Relaxed structures from a DFT study of W at the Σ9 (114)[1-10] symmetric tilt grain boundary in bcc Mo

They can include metastable forms and reference structures, such as a clean host or a free molecule. Learned potentials proposed many of the starting structures, and made any amorphous part.

A bicrystal and its third vector (Mo143W), relaxed in r2SCAN:
144
Lattice="8.9117 0 0 0 9.4523 0.0009 0 0.0027 27.2884" pbc="T T T"
Mo 1.114 3.695 0.085
Mo 5.57 3.696 0.085
Mo 3.342 8.422 0.085
Mo 7.798 8.422 0.085
Mo 1.114 1.066 0.281
Mo 5.57 1.066 0.281
Mo 3.342 5.792 0.282
Mo 7.798 5.792 0.282
Mo 3.342 3.183 1.465
Mo 7.798 3.183 1.465
Mo 1.114 7.909 1.465
Mo 5.57 7.909 1.465
Mo 3.342 0.619 2.089
Mo 7.798 0.619 2.089
Mo 1.114 5.345 2.089
Mo 5.57 5.345 2.089
Mo 1.114 2.657 2.863
Mo 5.57 2.657 2.863
Mo 3.342 7.383 2.863
Mo 7.798 7.383 2.863
Mo 1.114 0.058 3.556
Mo 5.57 0.058 3.556
Mo 3.342 4.784 3.555
Mo 7.798 4.784 3.555
Mo 3.342 2.128 4.349
Mo 7.798 2.128 4.349
Mo 1.114 6.854 4.349
Mo 5.57 6.854 4.349
Mo 1.114 4.252 5.049
Mo 5.57 4.252 5.049
Mo 3.342 8.978 5.05
Mo 7.798 8.978 5.05
Mo 1.114 1.623 5.816
Mo 5.57 1.623 5.815
Mo 3.342 6.35 5.815
Mo 7.798 6.35 5.815
Mo 3.342 3.736 6.527
Mo 7.798 3.736 6.527
Mo 1.114 8.462 6.528
Mo 5.57 8.462 6.528
Mo 3.342 1.091 7.323
Mo 7.798 1.091 7.323
Mo 1.114 5.817 7.323
Mo 5.57 5.817 7.323
Mo 1.114 3.204 8.03
Mo 5.57 3.204 8.031
Mo 3.342 7.931 8.031
Mo 7.798 7.931 8.031
Mo 1.114 0.58 8.786
Mo 5.57 0.58 8.785
Mo 3.343 5.306 8.785
Mo 7.798 5.306 8.785
Mo 3.343 2.7 9.501
Mo 7.798 2.7 9.501
Mo 1.114 7.426 9.502
Mo 5.57 7.427 9.502
Mo 3.342 0.039 10.289
Mo 7.799 0.039 10.289
Mo 1.114 4.765 10.285
Mo 5.57 4.765 10.289
Mo 1.114 2.166 10.998
Mo 5.57 2.163 10.999
Mo 3.342 6.89 10.998
Mo 7.799 6.89 10.998
Mo 3.344 4.193 11.712
Mo 7.797 4.193 11.712
Mo 1.114 8.917 11.717
Mo 5.57 8.918 11.713
Mo 3.34 1.644 12.382
Mo 7.8 1.644 12.382
Mo 1.114 6.363 12.382
Mo 5.57 6.37 12.384
Mo 1.114 1.032 13.73
Mo 5.57 1.028 13.728
Mo 3.344 5.756 13.728
Mo 7.796 5.756 13.728
Mo 5.57 3.66 13.916
Mo 3.344 8.386 13.919
Mo 7.797 8.386 13.919
Mo 1.114 3.661 13.972
Mo 3.351 1.545 15.106
Mo 7.79 1.545 15.106
Mo 1.114 6.274 15.106
Mo 5.57 6.272 15.11
Mo 3.343 4.11 15.736
Mo 7.798 4.11 15.736
Mo 1.114 8.842 15.735
Mo 5.57 8.835 15.736
W 1.114 2.075 16.5
Mo 5.57 2.073 16.509
Mo 3.342 6.802 16.507
Mo 7.799 6.802 16.507
Mo 1.114 4.679 17.204
Mo 5.57 4.673 17.202
Mo 3.342 9.4 17.2
Mo 7.799 9.4 17.2
Mo 3.342 2.603 17.995
Mo 7.798 2.603 17.995
Mo 1.114 7.329 17.994
Mo 5.57 7.33 17.994
Mo 1.114 0.478 18.697
Mo 5.57 0.479 18.695
Mo 3.343 5.207 18.695
Mo 7.797 5.207 18.695
Mo 1.114 3.107 19.458
Mo 5.57 3.108 19.463
Mo 3.342 7.834 19.461
Mo 7.798 7.834 19.461
Mo 3.343 0.995 20.174
Mo 7.797 0.995 20.174
Mo 1.114 5.722 20.175
Mo 5.57 5.722 20.174
Mo 3.342 3.64 20.969
Mo 7.798 3.64 20.969
Mo 1.114 8.366 20.969
Mo 5.57 8.366 20.969
Mo 1.114 1.527 21.677
Mo 5.57 1.527 21.677
Mo 3.342 6.253 21.676
Mo 7.798 6.253 21.676
Mo 1.114 4.15 22.43
Mo 5.57 4.151 22.431
Mo 3.342 8.877 22.431
Mo 7.798 8.877 22.431
Mo 3.342 2.031 23.147
Mo 7.798 2.031 23.147
Mo 1.114 6.757 23.148
Mo 5.57 6.757 23.148
Mo 3.342 4.692 23.934
Mo 7.798 4.692 23.934
Mo 1.114 9.418 23.934
Mo 5.57 9.418 23.934
Mo 1.114 2.567 24.644
Mo 5.57 2.567 24.644
Mo 3.342 7.293 24.643
Mo 7.798 7.293 24.643
Mo 3.342 0.539 25.36
Mo 7.798 0.539 25.36
Mo 1.114 5.265 25.359
Mo 5.57 5.265 25.36
Mo 3.342 3.089 26.029
Mo 7.798 3.089 26.029
Mo 1.114 7.814 26.03
Mo 5.57 7.815 26.029

A bicrystal and its third vector (Mo71W), relaxed in r2SCAN:
72
Lattice="6.6838 -4.7262 -0.0008 2.2279 4.7262 0.0009 0.0003 0.0049 27.2857" pbc="T T T"
Mo 3.341 -1.028 0.086
Mo 7.799 -1.027 0.086
Mo 1.115 1.069 0.274
Mo 5.569 1.067 0.277
Mo 5.571 -1.543 1.465
Mo 3.342 3.184 1.466
Mo 3.342 0.621 2.089
Mo 7.798 0.621 2.089
Mo 3.343 -2.068 2.862
Mo 7.799 -2.068 2.862
Mo 1.114 0.06 3.555
Mo 5.57 0.06 3.555
Mo 5.57 -2.599 4.349
Mo 3.343 2.128 4.35
Mo 3.342 -0.474 5.049
Mo 7.798 -0.474 5.049
Mo 1.115 1.623 5.816
Mo 5.57 1.623 5.816
Mo 5.57 -0.99 6.526
Mo 3.342 3.736 6.526
Mo 5.57 -3.637 7.323
Mo 3.342 1.089 7.325
Mo 3.342 -1.522 8.03
Mo 7.798 -1.522 8.029
Mo 1.115 0.579 8.787
Mo 5.571 0.578 8.786
Mo 5.57 -2.026 9.5
Mo 3.343 2.7 9.501
Mo 3.343 0.036 10.291
Mo 7.798 0.037 10.288
Mo 1.114 2.164 10.998
Mo 5.571 2.16 10.999
Mo 1.117 -0.534 11.715
Mo 5.569 -0.536 11.714
Mo 5.572 -3.089 12.379
Mo 3.34 1.644 12.382
Mo 1.118 1.033 13.729
Mo 5.568 1.027 13.727
Mo 3.342 -1.065 13.909
Mo 7.799 -1.064 13.965
Mo 5.561 -3.177 15.103
Mo 3.351 1.548 15.108
Mo 1.115 -0.606 15.737
Mo 5.57 -0.613 15.737
W 1.116 2.083 16.5
Mo 5.569 2.08 16.508
Mo 3.341 -0.046 17.201
Mo 7.8 -0.04 17.204
Mo 5.571 -2.114 17.995
Mo 3.342 2.609 17.997
Mo 1.116 0.487 18.697
Mo 5.57 0.488 18.696
Mo 3.343 -1.61 19.463
Mo 7.798 -1.611 19.46
Mo 5.57 -3.723 20.175
Mo 3.344 1.002 20.175
Mo 5.571 -1.077 20.97
Mo 3.343 3.649 20.971
Mo 1.115 1.535 21.677
Mo 5.571 1.536 21.677
Mo 3.342 -0.566 22.433
Mo 7.798 -0.566 22.432
Mo 5.571 -2.687 23.147
Mo 3.343 2.039 23.148
Mo 1.114 -0.023 23.935
Mo 5.571 -0.023 23.935
Mo 3.343 -2.149 24.642
Mo 7.799 -2.149 24.642
Mo 3.342 0.549 25.363
Mo 7.799 0.549 25.363
Mo 5.572 -1.627 26.027
Mo 3.344 3.099 26.028

A bicrystal and its third vector (Mo35W), relaxed in r2SCAN:
36
Lattice="4.4559 0 -0.0002 -2.2279 4.7262 0.0011 -0.0014 0.0059 27.2831" pbc="T T T"
Mo 1.113 3.701 0.088
Mo 1.112 1.072 0.264
Mo -1.116 3.185 1.466
Mo 3.34 0.625 2.088
Mo 1.112 2.661 2.862
Mo 1.112 0.063 3.552
Mo 3.34 2.131 4.35
Mo 1.112 4.256 5.048
Mo 1.112 1.626 5.815
Mo -1.116 3.738 6.525
Mo 3.34 1.09 7.323
Mo 1.112 3.205 8.027
Mo 1.112 0.578 8.783
Mo -1.116 2.701 9.497
Mo 3.34 0.036 10.287
Mo 1.112 2.16 10.995
Mo -1.116 4.189 11.711
Mo 3.34 1.638 12.375
Mo 1.112 1.028 13.725
Mo 1.112 3.659 13.952
Mo 3.34 1.546 15.101
Mo -1.116 4.118 15.738
W 1.112 2.086 16.5
Mo 1.112 4.689 17.203
Mo -1.117 2.614 17.998
Mo 1.111 0.491 18.697
Mo 1.111 3.119 19.462
Mo 3.339 1.006 20.178
Mo -1.117 3.654 20.97
Mo 1.111 1.54 21.675
Mo 1.111 4.166 22.433
Mo 3.339 2.044 23.147
Mo -1.117 4.709 23.936
Mo 1.111 2.584 24.64
Mo 3.339 0.558 25.365
Mo -1.117 3.107 26.025
